Relaxed structures from a DFT study of a regular O atom near the interface of amorphous HfO2 on amorphous InGa3Zn2O8

They can include metastable forms and reference structures, such as a clean host or a free molecule. Learned potentials proposed many of the starting structures, and made any amorphous part.

A reaction's end (Ga30HHf40In10O160Zn20, charge +1), relaxed in HSE06:
261
Lattice="11 0 0 0 11 0 0 0 25.96" pbc="T T T"
Ga 0.885 4.892 0.109
O 6.2 8.391 0.067
O 0.666 1.398 0.453
Ga 1.774 9.384 0.576
O 4.493 5.745 0.736
O 4.322 10.988 0.658
O 10.256 5.883 0.924
O 0.381 8.184 0.881
O 3.398 8.465 0.907
Zn 4.795 1.883 0.998
O 7.747 10.068 1.196
In 9.899 2.578 1.251
O 1.81 5.54 1.617
O 7.177 5.829 1.688
Zn 7.324 0.849 1.768
Zn 7.021 7.925 1.8
In 9.779 9.797 1.83
O 1.059 10.401 1.972
O 6.323 2.59 2.069
Zn 5.707 4.574 2.069
Ga 4.5 9.776 2.092
Ga 1.458 1.293 2.189
O 3.197 2.042 2.208
Ga 0.506 6.787 2.239
O 8.92 7.812 2.362
O 9.35 0.9 2.461
O 0.647 3.056 2.484
In 3.46 6.766 2.454
O 8.922 3.783 2.618
Ga 8.877 5.665 2.556
Zn 2.623 3.862 2.718
O 5.212 8.084 2.858
O 5.78 0.045 2.999
O 1.723 7.859 3.112
O 4.241 4.915 3.363
O 10.589 5.844 3.543
O 3.349 10.171 3.476
Zn 7.569 2.877 3.643
Zn 4.06 0.999 3.745
Ga 1.52 9.654 3.732
Ga 0.173 4.136 3.957
O 10.264 9.65 3.958
O 1.175 0.754 4.101
O 8.172 6.07 4.312
In 10.088 0.794 4.514
In 9.019 7.981 4.516
Ga 6.733 10.651 4.499
O 1.912 4.359 4.575
Ga 5.416 7.879 4.723
O 7.065 8.887 4.705
O 8.021 0.969 4.944
O 3.484 6.93 4.864
O 10.259 2.979 5.052
O 6.575 3.583 5.072
Ga 3.497 5.087 5.172
O 3.667 1.975 5.29
Ga 7.206 5.196 5.562
O 1.595 9.285 5.575
O 5.877 6.432 5.721
O 5.855 0.255 5.987
In 1.898 1.246 6.046
Ga 2.759 8.032 6.135
Zn 5.058 2.905 6.188
O 4.566 8.697 6.347
O 9.727 7.902 6.455
O 10.801 0.321 6.558
Zn 0.015 9.313 6.703
Ga 7.45 1.108 6.778
Ga 10.438 3.397 6.829
O 4.081 4.541 6.841
Ga 4.738 10.378 7.126
O 1.04 2.634 7.335
O 10.54 5.147 7.291
O 7.947 5.182 7.271
Zn 5.661 7.231 7.424
O 3.019 10.993 7.388
O 6.323 2.331 7.575
O 9.08 2.319 7.579
Ga 9.12 6.613 7.622
O 2.049 7.424 7.708
O 8.307 10.756 7.779
Ga 9.912 0.637 8.203
O 7.409 7.646 8.22
Zn 0.926 5.894 8.283
O 5.786 10.4 8.61
In 7.685 3.613 8.689
O 0.408 9.808 8.665
Ga 4.209 4.672 8.782
Ga 7.449 9.41 8.85
O 4.547 6.659 8.896
Ga 2.201 10.338 8.911
Zn 1.782 2.66 9.034
Zn 5.477 1.543 9.189
O 3.776 2.875 9.15
O 10.2 6.895 9.212
Ga 2.854 7.39 9.448
O 6.012 4.639 9.568
O 2.375 5.46 9.597
O 3.462 9.177 9.577
O 1.956 0.778 9.977
O 9.907 0.991 10.03
Ga 10.723 8.688 10.015
O 7.179 2.062 10.097
O 8.947 9.323 10.119
In 6.322 6.638 10.201
O 8.867 4.161 10.445
O 6.425 8.825 10.473
O 1.343 7.828 10.597
Ga 9.557 5.867 10.681
Ga 4.869 9.883 10.673
O 4.835 0.702 10.774
O 1.123 3.149 10.768
Ga 8.311 0.939 11.008
Zn 0.485 0.447 11.136
In 3.325 1.993 11.206
O 8.149 6.859 11.167
Ga 1.848 4.806 11.407
Zn 7.259 3.478 11.579
O 3.538 4.013 11.694
O 10.975 5.323 11.694
Ga 7.951 8.81 11.669
O 0.093 9.594 11.843
O 5.092 6.66 11.878
In 10.293 3.142 12.037
O 7.691 10.689 12.197
O 4.522 9.363 12.381
O 8.383 2.096 12.499
Ga 4.736 5.043 12.532
Ga 1.141 8.029 12.488
O 0.008 1.287 12.827
O 2.11 6.315 12.816
O 2.834 0.949 12.926
O 6.233 4.106 12.994
Zn 5.697 8.054 13.182
O 1.285 3.723 13.341
O 10.6 7.406 13.409
O 7.6 8.251 13.357
Zn 10.394 10.404 13.46
Zn 3.45 10.212 13.617
O 9.713 4.191 13.816
Hf 0.253 5.517 13.87
Hf 7.427 0.791 14.08
Hf 1.587 1.947 14.094
O 2.115 8.604 14.052
O 4.297 5.226 14.375
Zn 8.929 7.474 14.508
O 5.748 2.011 14.716
Hf 3.186 6.911 14.7
O 8.929 10.667 14.718
O 4.93 7.919 14.964
Hf 5.726 3.998 15.055
O 0.524 10.748 15.06
O 8.495 2.118 15.33
O 6.129 10.599 15.262
O 1.666 5.672 15.36
O 3.063 2.444 15.49
O 3.293 10.569 15.52
O 7.32 5.03 15.622
O 10.082 5.93 15.619
O 0.447 2.145 15.766
Hf 9.133 4.075 15.806
Hf 9.956 0.824 16.093
Hf 4.61 0.958 16.096
O 7.969 7.874 16.14
Hf 1.582 9.432 16.145
Hf 6.175 8.832 16.409
O 2.724 7.659 16.596
O 0.008 8.085 16.713
O 10.962 4.086 17.045
Hf 1.844 2.961 17.142
O 5.408 3.944 17.054
Hf 0.68 6.175 17.067
O 10.1 10.359 17.492
O 5.945 1.188 17.602
O 5.505 7.158 17.556
O 8.459 4.25 17.737
Hf 9.139 8.467 17.726
Hf 6.854 5.578 17.814
O 3.497 1.837 17.872
O 9.544 1.813 17.871
O 4.944 9.683 17.902
O 7.489 9.663 17.887
O 2.152 10.059 17.898
O 2.175 4.798 18.002
Hf 3.703 8.045 18.424
O 1.062 1.764 18.57
O 8.252 6.817 18.68
Hf 5.266 2.802 18.795
Hf 10.081 3.624 18.894
O 10.772 5.732 18.915
O 1.677 7.482 18.986
Hf 10.07 0.397 19.235
Hf 6.397 10.901 19.175
Hf 2.667 0.47 19.296
O 6.136 4.685 19.46
O 10.145 8.399 19.531
O 3.845 6.387 19.635
O 6.903 2.058 19.792
Hf 1.787 5.589 19.904
O 4.614 0.912 19.982
O 3.277 9.382 20.089
O 8.353 10.777 20.089
O 0.772 10.758 20.168
O 0.747 3.868 20.337
O 8.906 4.514 20.302
O 9.88 2.053 20.437
O 4.165 3.421 20.416
Hf 9.468 6.502 20.436
Hf 0.98 8.746 20.478
O 6.124 9.722 20.879
O 2.358 1.543 21.144
Hf 7.567 3.296 21.212
Hf 4.72 5.303 21.168
O 0.407 6.78 21.269
O 8.049 7.667 21.32
Hf 0.562 2.25 21.514
O 2.658 5.597 21.738
Hf 8.066 9.614 21.757
Hf 4.383 9.045 21.865
O 10.241 9.437 21.898
Hf 4.184 1.985 21.973
O 6.611 4.911 21.991
O 5.252 7.164 21.986
O 2.273 8.448 22.14
O 6.204 2.169 22.492
O 9.107 5.741 22.557
O 4.298 10.962 22.557
O 8.67 2.787 22.861
O 4.217 3.947 22.886
Hf 7.189 6.678 22.938
Hf 1.621 6.776 23.048
O 0.49 3.426 23.123
O 0.396 0.92 23.257
O 6.996 8.734 23.372
O 8.634 10.702 23.469
Hf 10.643 10.117 23.678
Hf 9.681 4.293 23.794
O 3.161 1.695 24.016
O 0.366 8.222 23.997
O 4.232 8.924 24.033
Hf 7.047 2.259 24.313
O 3.061 6.341 24.415
O 0.265 5.804 24.472
O 5.75 5.982 24.462
Hf 3.917 10.857 24.579
Hf 1.278 2.153 24.683
O 6.204 0.355 24.764
Hf 4.13 4.482 24.755
O 8.341 6.899 24.782
O 7.982 4.031 24.91
O 1.941 10.35 24.999
Hf 7.439 9.788 25.069
O 5.415 3.009 25.383
O 2.325 3.819 25.442
Hf 4.562 7.444 25.366
Hf 10.164 7.372 25.376
O 9.579 9.467 25.446
H 9.052 0.819 25.511
O 10.674 3.526 25.53
O 8.486 1.54 25.799
Zn 7.23 5.559 25.77
